Relaxed point defects in BaAu5 (P6/mmm)

Each is one defect in a periodic cell, named by the atoms that it adds and removes. Nearby atoms may have rearranged, and its site needn't be the most stable one. Unless it was free, the lattice is the bulk crystal's, which may come from another functional.

One Ba vacancy (Au45Ba8), relaxed in r2SCAN:
53
Lattice="-8.7434 -5.048 0 8.7434 -5.048 0 0 0 13.6136" pbc="T T T"
Au 0 -6.947 0
Ba -2.914 -5.048 0
Ba 2.914 -5.048 0
Au -6.016 -3.473 0
Au 6.016 -3.473 0
Au 0 -3.149 0
Au -2.727 -1.575 0
Au 2.727 -1.575 0
Au 0 -5.048 2.204
Au -4.372 -2.524 2.204
Au 4.372 -2.524 2.204
Au -1.502 -7.494 2.281
Au 1.502 -7.494 2.281
Au -5.738 -5.048 2.281
Au 5.738 -5.048 2.281
Au -1.502 -2.602 2.281
Au 1.502 -2.602 2.281
Ba 0 0 4.303
Au 0 -6.755 4.535
Ba -2.914 -5.048 4.535
Ba 2.914 -5.048 4.535
Au -5.85 -3.378 4.535
Au 5.85 -3.378 4.535
Au 0 -3.341 4.535
Au -2.893 -1.67 4.535
Au 2.893 -1.67 4.535
Au -1.47 -7.55 6.807
Au 1.47 -7.55 6.807
Au -5.803 -5.048 6.807
Au 0 -5.048 6.807
Au 5.803 -5.048 6.807
Au -4.372 -2.524 6.807
Au -1.47 -2.546 6.807
Au 1.47 -2.546 6.807
Au 4.372 -2.524 6.807
Au 0 -6.755 9.079
Ba -2.914 -5.048 9.079
Ba 2.914 -5.048 9.079
Au -5.85 -3.378 9.079
Au 5.85 -3.378 9.079
Au 0 -3.341 9.079
Au -2.893 -1.67 9.079
Au 2.893 -1.67 9.079
Ba 0 0 9.311
Au -1.502 -7.494 11.332
Au 1.502 -7.494 11.332
Au -5.738 -5.048 11.332
Au 5.738 -5.048 11.332
Au -1.502 -2.602 11.332
Au 1.502 -2.602 11.332
Au 0 -5.048 11.41
Au -4.372 -2.524 11.41
Au 4.372 -2.524 11.41

One Au vacancy (Au44Ba9), relaxed in r2SCAN:
53
Lattice="-8.7434 -5.048 0 8.7434 -5.048 0 0 0 13.6136" pbc="T T T"
Ba 0 -9.966 0
Ba -2.802 -5.113 0
Ba 2.802 -5.113 0
Au -5.797 -3.384 0
Au 5.797 -3.384 0
Au 0 -3.328 0
Au -2.914 -1.683 0
Au 2.914 -1.683 0
Au -1.424 -7.553 2.239
Au 1.424 -7.553 2.239
Au 0 -5.086 2.239
Au -4.34 -7.534 2.266
Au 4.34 -7.534 2.266
Au -5.878 -5.04 2.266
Au 5.878 -5.04 2.266
Au -1.475 -2.57 2.266
Au 1.475 -2.57 2.266
Ba 0 -10.089 4.528
Au 0 -6.731 4.529
Ba -2.908 -5.052 4.528
Ba 2.908 -5.052 4.528
Au -5.793 -3.386 4.539
Au 5.793 -3.386 4.539
Au 0 -3.324 4.539
Au -2.914 -1.683 4.531
Au 2.914 -1.683 4.531
Au -1.454 -7.57 6.807
Au 1.454 -7.57 6.807
Au -4.348 -7.525 6.807
Au 4.348 -7.525 6.807
Au -5.882 -5.051 6.807
Au 0 -5.051 6.807
Au 5.882 -5.051 6.807
Au -1.486 -2.568 6.807
Au 1.486 -2.568 6.807
Ba 0 -10.089 9.085
Au 0 -6.731 9.084
Ba -2.908 -5.052 9.085
Ba 2.908 -5.052 9.085
Au -5.793 -3.386 9.075
Au 5.793 -3.386 9.075
Au 0 -3.324 9.075
Au -2.914 -1.683 9.083
Au 2.914 -1.683 9.083
Au -4.34 -7.534 11.348
Au 4.34 -7.534 11.348
Au -5.878 -5.04 11.348
Au 5.878 -5.04 11.348
Au -1.475 -2.57 11.348
Au 1.475 -2.57 11.348
Au -1.424 -7.553 11.374
Au 1.424 -7.553 11.374
Au 0 -5.086 11.374
